Relaxed structures from a DFT study of the aqueous cleavage of the Si-C bond of Si(OH)3-CH2SiH3 (a cluster model of SiC or SiCO) by two HF; 3 further explicit waters, its parts already together

They can include metastable forms and fragments. Learned potentials proposed many of the starting structures.

The reactants' complex (1 C, 2 F, 16 H, 6 O and 2 Si atoms, singlet), relaxed in B3LYP-D4 in a continuum of water:
27
pbc="F F F"
O 1.132 0.729 -0.846
Si -0.322 1.205 -0.268
O -1.424 0.19 -1.019
O -0.429 1.027 1.359
C -0.654 2.963 -0.703
Si 0.434 4.266 0.097
F 2.23 -1.344 0.499
F 0.708 -1.286 2.203
O -1.141 -2.412 -0.999
O 1.315 -2.863 -1.509
O -1.338 -2.859 1.502
H 1.608 -0.014 -0.412
H -2.369 0.374 -0.891
H -0.092 0.197 1.766
H -0.565 3.065 -1.799
H -1.704 3.193 -0.449
H 0.088 5.616 -0.419
H 0.257 4.274 1.571
H 1.869 4.014 -0.198
H 1.491 -1.345 1.372
H -1.171 -3.78 1.757
H -1.253 -1.41 -1.061
H 1.555 -3.798 -1.408
H 1.757 -2.39 -0.765
H -0.158 -2.626 -1.243
H -1.249 -2.647 0.003
H -0.575 -2.34 1.856

The products' complex (1 C, 2 F, 16 H, 6 O and 2 Si atoms, singlet), relaxed in B3LYP-D4 in a continuum of water:
27
pbc="F F F"
O 1.516 -0.871 -0.026
Si 0.311 -0.893 1.096
O -0.746 0.307 0.901
O -0.297 -2.385 1.129
C 0.962 2.983 2.665
Si 1.213 3.212 0.828
F 0.982 -0.652 2.536
F -1.24 -1.697 -2.765
O -2.269 -2.966 -0.544
O 1.091 -2.035 -2.44
O -1.725 0.729 -1.523
H 1.985 -0.034 -0.184
H -1.134 0.486 -0.005
H -1.044 -2.635 0.51
H 0.306 2.123 2.864
H 1.927 2.809 3.168
H 2.065 4.403 0.56
H -0.075 3.408 0.114
H 1.902 2.04 0.225
H 1.318 -1.651 -1.553
H -2.682 0.891 -1.509
H -2.369 -3.916 -0.707
H -1.986 -2.586 -1.402
H 0.501 3.883 3.105
H 1.305 -2.981 -2.388
H -0.201 -1.866 -2.632
H -1.616 -0.108 -2.023

An intermediate (1 C, 2 F, 16 H, 6 O and 2 Si atoms, singlet), relaxed in B3LYP-D4 in a continuum of water:
27
pbc="F F F"
O -1.629 1.419 1.314
Si -0.399 1.203 0.332
O 0.648 2.396 0.433
O -0.634 0.648 -1.15
C 0.647 -0.49 1.257
Si 1.57 -1.952 2.102
F -2.816 -2.284 0.714
F -3.312 -0.338 1.825
O 1.358 1.022 -3.105
O 2.6 2.584 -1.253
O -2.005 -1.444 -1.684
H -2.333 0.706 1.513
H 1.437 2.476 -0.207
H -1.212 -0.174 -1.364
H 1.321 -0.29 0.409
H 0.649 0.241 2.081
H 1.657 -3.052 1.119
H 0.784 -2.352 3.287
H 2.913 -1.468 2.486
H -3.055 -1.375 1.248
H -2.796 -1.243 -2.209
H 1.014 1.508 -3.87
H 0.581 0.87 -2.526
H 3.403 2.137 -0.941
H 2.265 2.032 -2.006
H -2.343 -1.805 -0.827
H -0.315 -0.973 1.021

An intermediate (1 C, 2 F, 16 H, 6 O and 2 Si atoms, singlet), relaxed in B3LYP-D4 in a continuum of water:
27
pbc="F F F"
O -0.153 -0.068 1.191
Si 1.174 -0.829 0.748
O 1.242 -2.405 0.634
O 2.538 -0.172 1.223
C -1.056 0.297 -2.26
Si 0.716 0.656 -1.9
F -2.571 -2.979 -0.58
F -0.497 -3.909 -0.237
O -2.559 -0.813 0.969
O 2.677 2.341 1.748
O -0.022 2.679 1.842
H -0.388 3.199 1.109
H 0.496 -3.02 0.275
H -2.623 -1.598 0.371
H -1.171 -0.722 -2.661
H -1.418 1.015 -3.015
H 1 1.888 -1.142
H 1.213 -0.478 -0.936
H 1.667 0.441 -3.011
H -1.608 -3.42 -0.429
H -1.667 0.401 -1.351
H -0.198 1.745 1.6
H -1.129 -0.399 1.079
H 3.063 2.83 1.005
H 2.619 0.828 1.427
H 1.72 2.603 1.769
H -3.066 -0.112 0.531

An intermediate (1 C, 2 F, 16 H, 6 O and 2 Si atoms, singlet), relaxed in B3LYP-D4 in a continuum of water:
27
pbc="F F F"
O -1.219 1.313 -1.576
Si -1.288 0.204 -0.325
O 0.541 0.709 -0.047
O -0.726 -1.364 -0.603
C -1.683 0.732 1.421
Si -2.119 2.543 1.59
F -2.902 -0.245 -0.71
F 2.986 -2.561 0.532
O 1.855 -0.462 1.925
O 2.193 0.434 -2.111
O 1.634 -2.21 -1.447
H -2.037 1.356 -2.092
H 1.146 0.676 -0.846
H 0.719 -1.932 -1.145
H -2.543 0.151 1.791
H -0.833 0.535 2.096
H -2.47 2.879 2.996
H -3.286 2.894 0.739
H -0.984 3.415 1.189
H 2.123 -0.545 -2.121
H 1.521 -2.995 -2.006
H 1.239 -0.81 2.588
H 1.025 0.258 0.708
H 1.82 0.726 -2.958
H -1.431 -1.994 -0.817
H 2.289 -1.252 1.538
H 2.429 -2.452 -0.31

An intermediate (1 C, 2 F, 16 H, 6 O and 2 Si atoms, singlet), relaxed in B3LYP-D4 in a continuum of water:
27
pbc="F F F"
O -0.183 1.763 -1.439
Si -0.601 0.332 -0.405
O -1.179 1.315 0.848
O 1.067 -0.036 -0.357
C -1.736 -0.424 -1.689
Si -0.869 -1.609 -2.849
F 1.257 3.556 -0.717
F -0.831 -1.031 0.664
O 2.049 -0.402 1.986
O 0.662 -2.539 2.321
O 0.418 1.223 3.093
H -0.904 2.113 -1.981
H -1.224 2.252 0.607
H 1.612 0.529 -0.925
H -2.54 -0.989 -1.19
H -2.21 0.351 -2.314
H -0.268 -2.748 -2.106
H 0.22 -0.929 -3.599
H -1.816 -2.174 -3.848
H 0.641 2.801 -1.023
H 0.013 -2.163 1.684
H 1.758 -0.252 1.012
H 1.484 0.283 2.513
H 1.004 -3.344 1.903
H 1.639 -1.312 2.211
H 0.754 2.117 3.263
H -0.217 1.316 2.337
